Relaxed surfaces of NaGaZn3S5 (P213)

Miller indices refer to the conventional cell with roughly a = 9.3 Å. A slab's termination, or an adsorbate's site, needn't be the most stable one. Unless it was free, the lattice is the bulk crystal's, which may come from another functional.

A (110) slab (8 Ga, 8 Na, 40 S and 24 Zn atoms), relaxed in r2SCAN+rVV10:
80
Lattice="9.2295 0 0 0 13.0524 0 0 0 27.603" pbc="T T F"
S 7.326 3.909 7.689
S 5.162 9.81 7.842
S 6.393 0.068 7.902
S 4.261 6.097 7.889
Zn 5.862 2.302 7.99
Zn 3.718 8.225 8.39
S 7.664 7.419 8.734
Zn 3.077 4.424 8.834
Ga 6.352 5.575 8.797
Na 0.975 11.323 8.785
Zn 4.752 11.816 8.761
S 3.794 2.333 8.857
S 0.408 0.972 9.282
S 1.834 8.716 9.558
Zn 6.491 9.175 9.685
Ga 7.659 0.074 9.799
S 1.282 4.998 10.119
Na 8.309 3.258 10.198
Zn 0.183 7.104 10.208
S 7.933 10.91 10.434
S 3.289 11.985 10.493
Zn 4.865 2.741 10.925
S 5.824 4.891 10.995
Na 3.624 6.549 11.022
Zn 1.631 0.621 11.164
Ga 2.936 9.842 11.234
S 6.523 1.165 11.5
S 4.974 8.847 11.579
Na 5.585 11.672 12.126
S 2.901 2.352 12.193
S 8.498 7.458 12.244
Ga 1.595 4.217 12.257
Zn 8.867 11.041 12.579
Zn 7.347 5.528 12.659
S 1.604 9.803 13.08
S 0.6 13.04 13.086
Zn 8.122 1.494 13.182
S 8.797 3.75 13.181
S 2.595 5.889 13.451
Zn 0.987 7.583 13.73
Zn 5.602 8.733 13.873
S 7.21 10.427 14.152
Zn 3.507 1.769 14.421
S 4.182 12.565 14.422
S 5.214 3.275 14.517
S 6.219 6.513 14.522
Zn 2.732 10.787 14.944
Zn 4.253 5.275 15.024
Ga 6.21 12.099 15.346
S 7.516 0.911 15.41
S 3.883 8.858 15.359
Na 0.97 4.644 15.477
S 0.36 7.469 16.024
S 1.908 2.098 16.103
Zn 6.245 2.642 16.439
Ga 7.551 6.474 16.369
Na 8.239 9.767 16.581
S 1.21 11.424 16.608
Zn 0.25 0.522 16.678
S 7.904 4.33 17.11
S 3.318 5.405 17.168
Na 3.694 0.005 17.405
Zn 4.798 9.211 17.395
S 5.897 11.317 17.484
Ga 3.044 3.189 17.804
Zn 1.877 7.141 17.918
S 6.449 7.599 18.045
S 5.023 2.291 18.321
S 8.409 0.93 18.746
Zn 0.138 4.499 18.842
Na 5.59 4.992 18.818
Ga 1.737 10.74 18.806
Zn 7.691 11.892 18.769
S 3.049 8.897 18.869
Zn 8.333 8.09 19.213
Zn 1.247 0.961 19.613
S 1.778 3.195 19.701
S 8.875 10.219 19.714
S 0.547 6.506 19.761
S 2.711 12.407 19.914

A (201) slab (12 Ga, 12 Na, 60 S and 36 Zn atoms), relaxed in r2SCAN+rVV10:
120
Lattice="9.2295 0 0 0 20.6377 0 0 0 28.9485" pbc="T T F"
S 6.113 3.534 7.576
Na 7.279 6.224 7.693
S 5.232 20.533 8.316
S 0.279 4.386 8.47
Zn 4.788 2.082 8.588
Na 0.914 1.596 8.732
S 5.934 8.345 8.704
S 8.768 11.257 8.74
Ga 7.541 3.648 9.288
Zn 3.788 19.141 9.263
S 4.303 16.937 9.411
Zn 7.512 9.645 9.553
S 7.372 14.721 9.929
S 7.683 18.416 9.856
S 3.225 2.639 10.182
S 1.861 19.881 10.235
Zn 1.6 4.444 10.308
Zn 6.541 20.404 10.27
Zn 5.486 7.059 10.432
Ga 6.38 16.658 10.441
S 7.95 1.673 10.473
S 2.716 10.089 10.536
Zn 0.778 11.4 10.495
S 3.078 6.313 10.573
Ga 1.782 8.093 10.579
Zn 5.934 13.211 10.617
Zn 3.126 15.59 10.783
S 6.581 5.055 10.876
S 8.904 8.057 11.156
Zn 0.226 18.514 11.333
S 3.835 13.575 11.402
Ga 2.917 0.822 11.525
S 6.287 11.068 11.471
Na 5.523 2.791 11.883
S 1.321 16.466 11.882
Zn 8.36 5.932 12.008
S 4.976 0.002 12.16
Zn 4.302 10.081 12.245
Na 3.636 18.272 12.268
S 0.78 4.441 12.423
Zn 8.905 2.426 12.474
S 0.348 12.412 12.548
Na 8.27 14.924 12.532
S 5.128 7.96 12.655
S 5.824 16.666 12.744
Zn 3.419 6.4 12.985
Na 0.927 9.598 13.156
S 8.531 19.479 13.162
S 1.614 1.326 13.325
Ga 7.542 11.646 13.265
Zn 4.872 14.586 13.266
S 4.195 4.379 13.811
Zn 7.333 17.805 14.14
S 7.24 2.301 14.153
Ga 1.64 16.379 14.163
S 7.586 6.055 14.302
S 3.29 10.779 14.274
Zn 5.608 0.601 14.372
Zn 1.807 12.584 14.383
S 6.488 13.305 14.444
S 1.873 7.333 14.504
Zn 6.422 8.054 14.566
S 2.971 14.582 14.647
Zn 0.993 20.037 14.577
S 7.905 9.859 14.674
Zn 2.718 2.833 14.809
Ga 6.255 4.259 14.785
S 2.625 18.337 14.795
S 8.81 16.259 15.137
S 6.229 19.312 15.624
Zn 0.257 6.051 15.683
Ga 2.927 8.992 15.684
S 3.917 1.158 15.787
Na 5.542 11.04 15.793
Zn 8.034 14.237 15.963
S 1.209 3.971 16.205
S 0.513 12.678 16.294
Na 3.655 5.713 16.416
S 4.963 8.225 16.401
S 5.395 16.197 16.525
Zn 4.291 18.212 16.475
Na 8.25 2.366 16.681
Zn 8.916 10.557 16.704
S 0.361 -0.002 16.788
Zn 3.746 14.706 16.94
S 5.935 4.172 17.067
Na 0.908 17.847 17.066
Ga 7.531 19.815 17.424
S 8.449 7.062 17.547
S 1.672 9.569 17.478
Zn 4.841 2.123 17.616
S 4.289 12.581 17.793
S 1.967 15.583 18.072
Zn 7.741 5.048 18.166
Zn 1.32 7.427 18.331
S 7.331 10.549 18.412
Ga 6.397 12.545 18.369
S 7.692 14.325 18.376
Ga 1.766 3.979 18.507
Zn 5.392 9.238 18.453
Zn 0.871 13.579 18.516
S 3.336 18.965 18.475
Zn 6.215 16.194 18.64
Zn 1.927 0.233 18.678
S 6.476 0.756 18.714
S 7.839 17.998 18.767
S 2.758 5.916 19.02
S 3.069 2.222 19.092
Zn 2.897 10.993 19.396
S 8.918 3.701 19.538
Zn 8.403 1.497 19.685
Ga 2.926 16.99 19.66
S 4.153 9.38 20.208
S 1.319 12.293 20.245
Na 5.529 19.041 20.217
Zn 0.174 18.555 20.361
S 4.894 16.252 20.479
S 0.618 0.105 20.632
Na 2.664 14.414 21.255
S 1.498 17.103 21.372

A (221) slab (16 Ga, 16 Na, 80 S and 48 Zn atoms), relaxed in r2SCAN+rVV10 with the first 67 atoms held:
160
Lattice="13.0524 0 0 6.5262 19.5787 0 0 0 28.892" pbc="T T F"
S 16.316 18.658 11.699
S 14.676 8.427 11.751
S 5.376 4.222 11.876
Zn 18.537 17.891 12.04
Na 7.937 3.116 12.15
S 7.153 19.533 12.253
Ga 13.996 13.511 12.365
S 12.132 14.754 12.804
S 7.643 10.239 12.93
Zn 6.013 8.541 13.042
S 12.12 5.905 13.136
Zn 14.02 4.663 13.241
Na 13.052 10.407 13.232
Zn 10.302 13.335 13.329
Ga 9.789 9.645 13.458
Zn 4.76 0.448 13.563
Zn 8.536 6.047 13.748
Ga 6.526 14.455 13.699
Na 8.379 17.256 13.689
S 7.016 1.071 13.832
Zn 10.831 2.574 13.832
Zn 16.845 11.598 13.82
Zn 15.348 19.145 13.812
Ga 15.372 8.073 13.903
S 5.53 16.501 13.941
Zn 5.029 5.192 13.99
S 3.263 2.02 14.235
S 2.774 5.845 14.172
Zn 1.253 0.961 14.288
S 4.183 9.315 14.342
S 14.692 12.434 14.26
Na 16.316 14.905 14.353
S 6.526 6.837 14.455
S 8.673 14.584 14.483
S 13.052 2.956 14.579
S 10.786 11.389 14.556
Zn 12.523 16.201 14.645
S 10.939 17.944 14.597
S 10.721 0.466 14.675
S 9.162 3.984 14.699
S 9.789 7.781 14.776
S 14.676 17.128 14.828
S 5.376 12.924 14.953
Zn 12.01 7.014 15.116
Na 7.937 11.817 15.227
S 13.68 8.656 15.329
Ga 7.47 2.634 15.441
S 5.606 3.877 15.88
S 7.643 18.94 16.006
Zn 6.013 17.243 16.119
S 12.12 14.606 16.213
Zn 14.02 13.364 16.318
Na 13.052 19.109 16.309
Zn 3.776 2.458 16.405
Ga 9.789 18.347 16.535
Zn 4.76 9.15 16.639
Ga 13.052 3.578 16.775
Na 14.905 6.379 16.765
Zn 8.536 14.748 16.824
Zn 10.318 0.721 16.896
Zn 8.822 8.268 16.889
S 7.016 9.773 16.908
Zn 10.831 11.275 16.909
S 12.056 5.624 17.017
Ga 15.372 16.774 16.979
Zn 5.029 13.893 17.066
S 15.826 14.547 17.249
S 13.478 3.348 7.681
S 9.768 4.182 7.936
Zn 11.355 2.658 7.965
Zn 2.11 1.979 8.194
Zn 4.26 4.815 8.305
S 10.869 0.471 8.391
S 4.225 2.563 8.432
S 6.471 5.355 8.427
S 2.658 6.298 8.486
Zn 7.745 3.516 8.61
S 8.23 19.344 8.648
Zn 19.138 18.742 8.942
Ga 14.028 5.049 9.224
S 12.158 6.26 9.556
S 7.615 1.527 9.754
S 18.628 16.805 9.909
S 13.04 17.328 9.924
Zn 10.404 4.842 10.128
Zn 12.596 19.524 10.191
Ga 9.747 0.951 10.339
Na 13.047 1.933 10.516
Na 8.314 8.505 10.555
Zn 7.416 15.763 10.579
Zn 3.821 2.957 10.741
Ga 6.481 5.876 10.677
S 13.534 12.009 10.672
S 5.628 7.933 10.83
Ga 8.859 18.988 10.817
Zn 11.375 11.342 10.953
S 9.838 12.95 10.963
S 9.347 16.761 11.035
Zn 14.993 16.989 10.974
S 1.693 3.847 11.112
Zn 15.214 10.517 11.146
Zn 17.311 13.471 11.204
Zn 11.56 16.2 11.193
S 4.205 0.614 11.263
Na 3.36 6.344 11.251
S 10.676 2.732 11.396
S 8.687 5.864 11.361
S 4.216 11.292 11.435
S 6.53 13.839 11.422
Zn 12.532 7.414 11.534
S 10.894 9.208 11.454
S 15.645 14.901 11.558
Zn 7.954 12.03 11.687
S 16.276 10.742 17.132
S 8.189 1.599 17.319
Na 9.793 4.171 17.341
S 6.525 15.528 17.41
S 17.218 18.049 17.4
Zn 14.273 9.722 17.451
S 4.203 0.534 17.592
S 2.137 3.688 17.579
S 4.348 7.057 17.58
S 10.778 9.128 17.619
S 13.031 11.677 17.554
Zn 5.992 5.435 17.738
S 9.125 12.671 17.658
S 9.785 16.534 17.827
S 8.158 6.233 17.893
S 11.976 1.98 18.003
Zn 12.015 15.79 18.207
Na 1.566 0.848 18.425
S 13.732 17.382 18.36
Ga 7.396 11.328 18.565
S 14.173 8.042 19.047
S 5.609 12.636 18.956
Zn 7.635 2.964 19.11
S 5.549 3.659 19.251
Zn 16.754 11.337 19.326
Zn 12.397 6.542 19.376
Ga 3.355 7.67 19.587
Zn 11.484 3.412 19.73
Zn 2.029 4.578 19.698
Ga 13.048 12.406 19.823
Zn 10.393 9.56 19.867
Na 14.724 15.195 19.966
Ga 8.824 6.107 20.131
S 12.049 14.43 20.056
S 9.353 3.77 20.307
S 8.332 10.522 20.415
S 15.19 12.545 20.519
Na 9.912 12.793 20.544
S 10.644 7.305 20.626
S 13.059 4.638 20.65
S 4.077 9.436 20.679
Zn 5.539 5.321 20.768
S 3.337 5.855 21.003
S 11.924 10.854 21.014
Na 14.473 9.966 21.383
Na 6.545 8.957 21.547
S 7.232 6.363 21.678

A (302) slab (16 Ga, 16 Na, 80 S and 48 Zn atoms), relaxed in r2SCAN+rVV10 with the first 74 atoms held:
160
Lattice="9.2295 0 0 0 33.2773 0 0 0 28.1437" pbc="T T F"
Na 5.612 1.177 11.789
S 8.86 6.435 11.753
Ga 7.589 22.583 11.797
S 4.985 31.564 11.867
S 7.573 16.901 11.972
S 5.871 27.611 12.018
Zn 2.82 13.647 12.099
Zn 8.183 4.232 12.24
Ga 6.255 15.074 12.337
Zn 4.936 25.473 12.307
Zn 8.908 0.693 12.425
S 0.659 2.743 12.426
S 1.949 18.194 12.353
S 6.271 9.419 12.53
Zn 6.41 18.885 12.562
S 8.57 30.352 12.609
S 3.358 21.622 12.683
S 7.973 20.615 12.901
S 3.956 11.885 12.975
Zn 1.795 23.351 13.022
S 1.657 32.818 13.054
S 5.274 6.217 13.158
Zn 4.293 8.266 13.159
S 6.564 24.043 13.231
Ga 1.64 27.163 13.247
Zn 3.568 4.727 13.344
Zn 0.322 16.763 13.277
Zn 7.434 28.589 13.485
S 1.257 14.626 13.565
S 2.958 25.336 13.612
S 0.37 10.672 13.717
S 4.245 2.524 13.831
Na 0.997 7.782 13.795
Ga 2.974 19.653 13.787
Na 3.617 16.362 13.969
S 2.666 29.048 14.043
S 7.28 0.389 14.101
Zn 1.047 30.753 14.055
Zn 5.662 31.962 14.088
Na 8.232 13.076 14.175
Na 5.612 21.655 14.348
S 8.86 26.913 14.313
Ga 7.589 9.784 14.357
S 4.985 18.765 14.427
S 7.573 4.102 14.531
S 5.871 14.812 14.578
Zn 2.82 0.848 14.659
Zn 8.183 24.71 14.8
Ga 6.255 2.275 14.897
S 1.949 5.395 14.912
Zn 4.936 12.674 14.866
Zn 8.908 21.171 14.985
S 0.659 23.221 14.986
Zn 6.41 6.086 15.121
S 6.271 29.897 15.089
S 3.358 8.823 15.243
S 8.57 17.553 15.169
S 7.973 7.816 15.461
S 3.956 32.363 15.535
Zn 1.795 10.552 15.582
S 1.657 20.019 15.614
S 5.274 26.695 15.718
Zn 4.293 28.745 15.719
Zn 0.322 3.964 15.837
S 6.564 11.244 15.791
Ga 1.64 14.364 15.807
Zn 3.568 25.206 15.903
Zn 7.434 15.79 16.044
S 1.257 1.827 16.125
S 2.958 12.537 16.172
Ga 2.974 6.854 16.346
S 0.37 31.151 16.276
S 4.245 23.003 16.391
Na 0.997 28.261 16.355
S 6.164 2.294 7.535
S 5.262 31.915 7.974
Na 7.242 5.017 8.128
Zn 4.812 0.794 8.44
S 0.313 3.071 8.545
Na 0.928 0.271 8.579
S 4.33 28.217 8.708
Zn 3.813 30.427 8.727
S 7.383 26.007 8.948
Ga 7.572 2.243 9.266
S 5.961 7.137 9.294
S 7.679 29.668 9.254
Zn 5.918 24.489 9.524
Ga 6.408 27.862 9.728
S 8.749 9.983 9.811
S 1.897 31.073 9.775
S 6.411 22.257 9.889
Zn 3.129 26.715 9.89
Zn 6.534 31.586 9.939
S 3.271 1.176 10.103
S 7.94 0.185 10.322
Zn 1.613 2.938 10.398
Zn 7.52 8.247 10.421
S 3.851 24.672 10.356
S 5.215 19.017 10.508
Zn 0.253 29.596 10.686
Zn 5.422 5.618 10.783
S 6.503 3.548 10.896
S 3.075 4.809 10.935
Zn 4.738 21.164 10.939
S 1.296 27.484 11.004
Na 0.949 20.618 11.138
Ga 1.733 6.532 11.173
S 4.207 15.277 11.19
Zn 3.78 17.483 11.182
S 0.406 23.34 11.187
Ga 2.972 32.493 11.235
S 2.677 8.515 11.476
S 7.351 13.278 11.541
Na 8.354 25.8 11.526
Zn 0.769 9.874 11.551
Na 3.675 29.215 11.557
Zn 5.969 11.64 11.968
Zn 1.354 17.797 16.176
Na 8.29 0.223 16.587
Na 3.74 3.637 16.618
S 2.736 16.159 16.603
Zn 5.384 19.563 16.593
S 7.292 20.923 16.667
Ga 7.587 30.222 16.909
S 5.021 6.097 16.956
Na 5.563 8.819 17.005
Zn 8.394 11.954 16.962
S 8.821 14.161 16.954
Ga 6.348 22.906 16.97
S 5.911 1.954 17.139
Zn 0.123 8.274 17.205
S 7.689 24.629 17.209
S 1.888 25.889 17.248
Zn 0.807 23.819 17.361
Zn 4.867 33.119 17.457
S 0.6 10.42 17.636
Zn 2.906 21.19 17.722
Zn 6.228 26.499 17.746
S 8.466 4.765 17.788
S 3.325 29.252 17.822
S 7.886 28.262 18.041
Zn 1.919 31.129 18.205
Zn 7.744 2.723 18.254
S 1.796 7.18 18.255
S 4.134 19.455 18.333
Ga 1.793 1.576 18.415
S 6.512 31.642 18.368
Zn 1.303 4.949 18.62
S 1.346 22.301 18.85
Ga 2.958 27.195 18.877
S 3.064 33.047 18.89
S 2.768 3.431 19.195
S 8.944 1.221 19.435
Zn 8.427 32.288 19.416
S 4.927 26.367 19.599
Na 5.542 29.166 19.565
Zn 0.198 28.643 19.704
Na 2.628 24.42 20.015
S 0.648 30.8 20.17
S 1.549 27.144 20.609

A (100) slab (8 Ga, 8 Na, 40 S and 24 Zn atoms), relaxed in r2SCAN+rVV10:
80
Lattice="9.2295 0 0 0 9.2295 0 0 0 34.5972" pbc="T T F"
S 5.161 4.1 7.257
Na 5.489 6.796 7.908
S 8.092 6.252 8.305
Zn 7.024 4.284 8.496
Zn 3.952 3.136 8.771
S 1.97 4.228 9.398
S 7.885 2.429 9.557
S 4.303 1.181 9.959
Ga 2.792 6.059 10.307
Zn 8.281 6.962 10.367
S 4.928 5.924 10.676
Zn 0.271 3.449 10.838
Ga 6.39 1.417 10.901
S 1.477 7.707 10.939
Zn 2.858 0.338 11.627
S 7.283 8.665 11.618
Na 3.732 3.516 11.81
S 8.627 5.22 12.036
S 1.285 1.941 12.337
Zn 5.482 7.427 12.355
S 5.978 2.535 12.949
Zn 1.066 6.502 13.016
S 3.832 8.56 13.402
Na 8.262 0.976 13.684
Zn 7.347 4.27 13.726
S 2.656 5.006 13.93
Ga 1.626 2.99 14.329
S 6.218 6.245 14.328
Zn 4.932 1.044 14.439
S 0.347 7.964 14.665
S 8.834 3.378 15.332
Zn 4.272 5.651 15.531
S 2.957 1.685 15.644
Ga 7.541 7.568 15.639
S 6.534 0.358 16.03
Zn 1.8 8.927 16.247
Na 0.975 5.619 16.311
S 5.256 3.939 16.656
S 3.331 7.28 16.938
Zn 8.156 1.794 16.951
Zn 3.541 2.82 17.646
S 7.946 6.564 17.659
S 0.641 0.676 17.941
Zn 6.415 4.917 18.35
Na 5.59 8.225 18.287
S 1.919 4.257 18.567
S 7.572 2.93 18.953
Ga 2.927 6.276 18.958
Zn 8.887 8.193 19.066
S 4.219 1.236 19.266
S 4.962 5.88 19.932
Zn 0.317 3.571 20.159
Ga 6.241 1.625 20.269
S 1.604 7.599 20.269
S 7.271 8.838 20.667
Zn 2.732 0.345 20.871
Na 3.647 3.639 20.913
S 8.446 5.284 21.195
S 1.364 2.08 21.648
Zn 5.681 7.342 21.581
Zn 0.867 6.418 22.243
S 5.899 2.673 22.26
S 4.012 8.625 22.561
Na 8.347 1.098 22.787
Zn 7.473 4.277 22.97
S 2.668 5.179 22.979
Ga 1.775 3.198 23.696
S 6.091 6.138 23.659
Zn 4.886 1.166 23.759
S 0.313 7.92 23.921
Zn 3.666 6.882 24.23
Ga 7.406 7.785 24.29
S 8.918 3.434 24.638
S 3.271 2.185 25.04
S 6.584 0.386 25.2
Zn 8.567 1.478 25.826
Zn 2.41 0.331 26.101
S 3.477 7.593 26.292
Na 0.875 7.048 26.689
S 0.546 0.515 27.34
